Relaxed structures: PtFe15

A uniaxial stress strained PtFe15 along [001]. Positive strain is tensile. The atoms and the rest of the lattice relaxed, so that the only stress is the imposed one.

PtFe15 (Pm-3m), spin-polarized, relaxed in PBEsol (VASP):
{"group": "Pm-3m", "cell": {"a": 5.658}, "sites": [["Fe", "1b", 0.5, 0.5, 0.5], ["Fe", "3c", 0, 0.5, 0.5], ["Fe", "3d", 0, 0, 0.5], ["Fe", "8g", 0.2559, 0.2559, 0.2559], ["Pt", "1a", 0, 0, 0]]}

PtFe15 (Pm-3m), -1% uniaxial strain along [001], spin-polarized, relaxed in PBEsol (VASP):
{"group": "P4/mmm", "cell": {"a": 5.678, "c": 5.601}, "sites": [["Fe", "1b", 0, 0, 0.5], ["Fe", "1c", 0.5, 0.5, 0], ["Fe", "1d", 0.5, 0.5, 0.5], ["Fe", "2e", 0, 0.5, 0.5], ["Fe", "2f", 0, 0.5, 0], ["Fe", "8r", 0.256, 0.256, 0.2558], ["Pt", "1a", 0, 0, 0]]}

PtFe15 (Pm-3m), -0.5% uniaxial strain along [001], spin-polarized, relaxed in PBEsol (VASP):
{"group": "P4/mmm", "cell": {"a": 5.668, "c": 5.629}, "sites": [["Fe", "1b", 0, 0, 0.5], ["Fe", "1c", 0.5, 0.5, 0], ["Fe", "1d", 0.5, 0.5, 0.5], ["Fe", "2e", 0, 0.5, 0.5], ["Fe", "2f", 0, 0.5, 0], ["Fe", "8r", 0.2559, 0.2559, 0.2558], ["Pt", "1a", 0, 0, 0]]}

PtFe15 (Pm-3m), +0.5% uniaxial strain along [001], spin-polarized, relaxed in PBEsol (VASP):
{"group": "P4/mmm", "cell": {"a": 5.648, "c": 5.686}, "sites": [["Fe", "1b", 0, 0, 0.5], ["Fe", "1c", 0.5, 0.5, 0], ["Fe", "1d", 0.5, 0.5, 0.5], ["Fe", "2e", 0, 0.5, 0.5], ["Fe", "2f", 0, 0.5, 0], ["Fe", "8r", 0.2558, 0.2558, 0.2559], ["Pt", "1a", 0, 0, 0]]}

PtFe15 (Pm-3m), +1% uniaxial strain along [001], spin-polarized, relaxed in PBEsol (VASP):
{"group": "P4/mmm", "cell": {"a": 5.638, "c": 5.714}, "sites": [["Fe", "1b", 0, 0, 0.5], ["Fe", "1c", 0.5, 0.5, 0], ["Fe", "1d", 0.5, 0.5, 0.5], ["Fe", "2e", 0, 0.5, 0.5], ["Fe", "2f", 0, 0.5, 0], ["Fe", "8r", 0.2558, 0.2558, 0.256], ["Pt", "1a", 0, 0, 0]]}

PtFe15 (Pm-3m), +1% uniaxial strain along [001], other dimensions held, spin-polarized, relaxed in PBEsol (VASP):
{"group": "P4/mmm", "cell": {"a": 5.658, "c": 5.714}, "sites": [["Fe", "1b", 0, 0, 0.5], ["Fe", "1c", 0.5, 0.5, 0], ["Fe", "1d", 0.5, 0.5, 0.5], ["Fe", "2e", 0, 0.5, 0.5], ["Fe", "2f", 0, 0.5, 0], ["Fe", "8r", 0.2557, 0.2557, 0.2559], ["Pt", "1a", 0, 0, 0]]}
